Relaxed structures from a DFT study of one Ag atom on free-standing graphene with a divacancy whose 4 rim atoms are replaced by N

They can include metastable forms and reference structures, such as a clean host or a free molecule. Learned potentials proposed many of the starting structures, and made any amorphous part.

A slab (AgC66N4, net moment 1 μB), relaxed in r2SCAN+rVV10:
71
Lattice="14.7285 0 0 -7.3642 12.7552 0 0 0 14" pbc="T T F"
C 4.308 4.611 6.246
C 1.837 6.037 6.245
C 4.296 6.022 6.203
C 6.757 6.009 6.247
C 3.065 6.733 6.202
C 5.524 6.718 6.203
C 3.053 8.144 6.201
C 5.509 8.126 6.205
C 4.281 8.835 6.204
C 1.823 8.858 6.243
C 5.544 2.487 6.337
C 3.08 3.921 6.289
C 5.539 3.898 6.281
C 8 3.885 6.333
C 1.853 4.63 6.289
C 6.769 4.595 6.279
C -0.62 6.046 6.338
C 9.215 6.006 6.336
C 0.605 6.747 6.279
C 7.983 6.71 6.288
C 7.967 8.127 6.311
C 0.593 8.161 6.277
C 6.732 8.827 6.275
C -0.638 8.872 6.332
C 4.276 10.245 6.272
C 1.817 10.27 6.283
C 0.591 10.985 6.331
C 3.052 10.964 6.306
C 9.217 0.341 6.38
C 4.289 0.382 6.443
C 6.749 0.357 6.375
C 4.309 1.793 6.387
C 6.77 1.771 6.358
C 9.245 1.756 6.399
C 10.5 2.441 6.441
C 3.086 2.513 6.377
C 8.011 2.468 6.361
C -1.816 3.907 6.443
C 0.631 3.93 6.376
C 10.466 3.871 6.411
C -0.604 4.63 6.387
C 9.232 4.583 6.357
C 11.677 4.602 6.41
C -3.068 6.025 6.379
C 10.43 6.731 6.365
C -1.853 6.75 6.36
C -4.315 8.154 6.385
C -1.87 8.173 6.363
C 9.178 8.85 6.387
C -3.104 8.885 6.402
C 6.754 10.23 6.389
C -3.138 10.315 6.443
C -0.649 10.288 6.354
C -1.883 11.001 6.41
C 5.48 10.966 6.388
C -1.855 12.415 6.409
C 0.612 12.4 6.36
C 3.073 12.374 6.381
C 11.704 0.274 6.476
C 11.743 1.723 6.506
C 1.883 1.793 6.514
C 0.609 2.529 6.513
C 12.978 2.482 6.537
C -5.617 10.274 6.48
N 7.912 10.891 6.527
C -4.382 11.033 6.509
N 5.474 12.299 6.525
C -4.341 12.482 6.539
N 1.893 0.459 6.639
N -0.551 1.87 6.637
Ag 7.343 12.723 7.799

A slab (AgC66N4, net moment 1 μB), relaxed in r2SCAN+rVV10:
71
Lattice="14.7285 0 0 -7.3642 12.7552 0 0 0 14" pbc="T T F"
C 3.08 3.921 6.248
C 4.308 4.611 6.224
C 1.837 6.038 6.228
C 4.296 6.022 6.204
C 3.065 6.733 6.201
C 5.524 6.718 6.227
C 3.054 8.144 6.214
C 5.508 8.126 6.244
C 4.281 8.835 6.235
C 1.823 8.857 6.249
C 6.749 0.356 6.348
C 4.309 1.792 6.339
C 6.77 1.771 6.332
C 3.086 2.512 6.324
C 5.544 2.487 6.303
C 0.63 3.93 6.338
C 5.538 3.898 6.262
C 8 3.884 6.338
C 1.853 4.63 6.254
C 6.768 4.595 6.283
C -0.621 6.046 6.327
C 6.757 6.009 6.272
C 0.604 6.747 6.269
C 7.982 6.71 6.326
C 0.593 8.161 6.274
C 6.732 8.826 6.324
C -0.639 8.872 6.329
C 4.276 10.244 6.305
C -0.649 10.288 6.344
C 1.818 10.269 6.289
C 0.591 10.985 6.323
C 3.052 10.964 6.323
C 0.612 12.4 6.345
C 9.217 0.341 6.375
C 4.289 0.382 6.402
C 9.244 1.755 6.396
C 10.5 2.441 6.443
C 8.011 2.468 6.352
C -1.816 3.907 6.432
C 10.465 3.871 6.42
C -0.605 4.63 6.365
C 9.231 4.583 6.374
C 11.677 4.602 6.416
C -3.068 6.025 6.392
C 9.215 6.006 6.366
C 10.43 6.731 6.39
C -1.854 6.75 6.364
C 7.966 8.126 6.357
C -4.315 8.153 6.411
C -1.87 8.173 6.367
C 9.177 8.849 6.422
C -3.104 8.885 6.412
C 6.754 10.229 6.439
C -3.138 10.315 6.438
C -1.883 11 6.392
C 5.479 10.965 6.433
C -1.855 12.415 6.378
C 3.073 12.374 6.391
C 11.703 0.274 6.494
C 11.743 1.723 6.507
C 1.883 1.792 6.459
C 0.608 2.528 6.465
C 12.978 2.482 6.52
C -5.617 10.274 6.506
C -4.381 11.033 6.504
C -4.341 12.482 6.505
N 1.892 0.459 6.592
N -0.55 1.868 6.596
N 7.912 10.89 6.569
N 5.471 12.298 6.566
Ag 7.359 12.748 7.799

A slab (AgC66N4, net moment 1 μB), relaxed in r2SCAN+rVV10:
71
Lattice="14.7285 0 0 -7.3642 12.7552 0 0 0 14" pbc="T T F"
Ag 7.358 12.748 6.639
N 1.936 0.497 6.851
N -0.54 1.927 6.851
C 11.69 0.276 7.027
C 11.745 1.721 7.001
C 1.903 1.85 6.974
C 12.969 2.492 6.963
C 0.649 2.574 6.974
C -5.608 10.263 7.027
N 7.899 10.832 6.968
C -4.384 11.034 7.002
N 5.429 12.258 6.968
C -4.328 12.479 6.963
C 9.214 0.34 7.139
C 4.297 0.386 7.063
C 6.749 0.357 7.147
C 4.319 1.8 7.123
C 9.246 1.758 7.121
C 10.496 2.443 7.075
C 3.104 2.539 7.121
C -1.817 3.915 7.062
C 10.464 3.868 7.111
C 0.644 3.958 7.121
C -0.603 4.642 7.122
C 11.676 4.605 7.108
C -3.067 6.025 7.146
C -4.315 8.151 7.138
C 9.178 8.841 7.13
C -3.103 8.887 7.121
C 6.714 10.184 7.118
C -3.135 10.313 7.076
C 5.46 10.908 7.118
C -1.884 10.998 7.113
C -1.853 12.416 7.109
C 3.065 12.37 7.131
C 6.773 1.771 7.169
C 5.548 2.488 7.191
C 8.013 2.47 7.168
C 3.09 3.939 7.234
C 8.002 3.883 7.205
C 1.864 4.646 7.234
C 9.232 4.58 7.176
C 9.217 6.003 7.197
C -0.621 6.05 7.191
C 10.429 6.731 7.163
C -1.855 6.752 7.169
C 7.965 8.115 7.215
C -1.87 8.175 7.169
C 6.719 8.799 7.248
C -0.641 8.873 7.206
C 4.258 10.219 7.249
C -0.651 10.286 7.178
C 0.588 10.985 7.199
C 3.043 10.957 7.216
C 0.612 12.398 7.164
C 5.543 3.901 7.263
C 4.317 4.617 7.303
C 6.77 4.594 7.269
C 1.838 6.048 7.303
C 6.757 6.002 7.305
C 7.984 6.705 7.251
C 0.605 6.752 7.264
C 5.497 8.109 7.341
C 0.591 8.161 7.271
C 4.272 8.817 7.342
C 1.818 8.854 7.307
C 1.812 10.268 7.253
C 4.297 6.021 7.361
C 3.063 6.733 7.361
C 5.523 6.706 7.357
C 3.043 8.138 7.358

A slab (C66N4), relaxed in r2SCAN+rVV10:
70
Lattice="14.7285 0 0 -7.3642 12.7552 0 0 0 14" pbc="T T F"
N 1.868 0.425 6.843
N -0.568 1.832 6.843
C 1.866 1.746 6.875
C 0.577 2.49 6.875
C 3.077 2.496 6.947
C 12.981 2.474 6.932
C 0.62 3.914 6.947
C -4.35 12.48 6.933
C 9.218 0.342 7.019
C 4.284 0.378 6.961
C 6.75 0.355 6.998
C 11.74 1.725 6.999
C 4.302 1.788 6.961
C 6.769 1.772 6.997
C 9.243 1.753 7.013
C 10.502 2.44 7.001
C 5.541 2.487 6.986
C 8.008 2.467 7.006
C -1.817 3.901 6.96
C 3.076 3.909 6.977
C 5.536 3.896 6.999
C 7.998 3.885 7.006
C 10.467 3.874 6.991
C -0.604 4.621 6.96
C 1.845 4.62 6.977
C 4.301 4.607 6.999
C 6.768 4.595 7.01
C 9.231 4.586 7.003
C 11.676 4.601 6.985
C -3.07 6.025 6.996
C -0.619 6.043 6.985
C 1.837 6.03 6.999
C 4.295 6.023 7.016
C 6.758 6.013 7.024
C 9.214 6.007 7.013
C -1.852 6.749 6.996
C 0.604 6.743 6.999
C 3.067 6.732 7.017
C 5.524 6.725 7.03
C 7.981 6.713 7.03
C 10.431 6.731 7.009
C 3.06 8.148 7.03
C 5.516 8.136 7.048
C -4.315 8.155 7.019
C -1.87 8.17 7.006
C 0.593 8.161 7.012
C 4.286 8.846 7.048
C -3.105 8.882 7.013
C -0.637 8.871 7.008
C 1.826 8.86 7.026
C 9.178 8.855 7.044
C -3.14 10.316 7.002
C -0.647 10.289 7.005
C 1.821 10.269 7.032
C -4.379 11.031 7
C -1.881 11.003 6.992
C 0.593 10.984 7.015
C -1.856 12.413 6.986
C 0.611 12.4 7.011
C 3.077 12.378 7.045
C 11.711 0.276 7.069
C 7.966 8.135 7.052
C 6.741 8.842 7.069
C -5.619 10.282 7.069
C 4.284 10.26 7.069
C 6.784 10.266 7.132
C 3.06 10.967 7.053
C 5.496 11.01 7.132
N 7.929 10.925 7.157
N 5.494 12.331 7.157
